Crystal record: Ca4Ni4Pb (C2/m)

This crystal was built from Ca4Ni4Ga (C2/m; itself a constructed crystal) by replacing Ga by Pb.

Method
Structure relaxed by r2SCAN in our DFT code. Relaxed separately: the hybrid HSE06 (our DFT code), PBEsol (our DFT code) and the machine-learned potential MACE-MPA-0.

Computing times, on virtual CPUs of a shared AMD EPYC server
Method | k-points | One run
r2SCAN (our DFT code) | 8×8×4 | 2.4 min on 1 CPU
r2SCAN (VASP) | 8×8×4 | not given
PBEsol (our DFT code) | 8×8×4 | 72 s on 1 CPU
v2-sregTM (VASP) | 8×8×4 | not given
r2SCAN+rVV10 (our DFT code) | 8×8×4 | 70 s on 1 CPU
HISS (our DFT code) | 8×8×4 | 81 s on 8 CPUs
HSE06 (our DFT code) | 8×8×4 | 94 s on 8 CPUs
MACE-MPA-0 | n/a | under 1 s on 1 CPU
PBEsol+DMFT (w2dynamics) | 8×8×4 | not given
One run is the wall time to compute the 9-atom cell from scratch, at fixed geometry with those k-points, plus any analysis of its bands, orbitals and charges, which differs between methods. DMFT's k-points and times are for primitive cells, which can have fewer atoms, and one run covers its bands and all the iterations of its loop.

The properties listed below are for a state with no moment on Ni. HSE06 tends to make a metal's bands too wide and its moments too large, so a GGA is often nearer to measurement. The density of states is a broadened average over interpolated bands, and can be 20% or more from the value at the Fermi level itself.

Structure
The crystal is monoclinic, C2/m (No. 12), with a = 10.517 Å, b = 4.263 Å, c = 9.160 Å, β = 108.9°. Its sites are Ca 4i (0.1101, 0, 0.388), 4i (0.7617, 0, 0.167); Ni 4i (0.4207, 0, 0.382), 4i (0.4643, 0, 0.153); Pb 2a (0, 0, 0).

Stability
At 0 K, PBEsol finds no imaginary vibration at the zone centre.

Properties
Property | r2SCAN | HSE06 | PBEsol | MACE-MPA-0
Formation energy (eV/atom) | −0.167 | −0.156 | −0.176 | −0.194
Volume per atom (Å³) | 21.58 | 21.85 | 20.98 | 22.26
Bulk modulus (GPa) | n/a | n/a | n/a | 45
Density of states at E_F (states/eV per atom) | 0.61 | 0.41 | 0.64 | n/a
Highest phonon at Γ (cm⁻¹) | n/a | n/a | 267 | 215

It has no band gap in r2SCAN. It has none in HISS or HSE06 either. Dynamical mean-field theory (PBEsol+DMFT in w2dynamics; U = 8.5 eV and J = 0.93 eV on Ni d) describes the paramagnet at 600 K. Such results depend on U and J. The paramagnet is a Fermi liquid. It has a mass enhancement of 1.3 and no large unscreened d moment.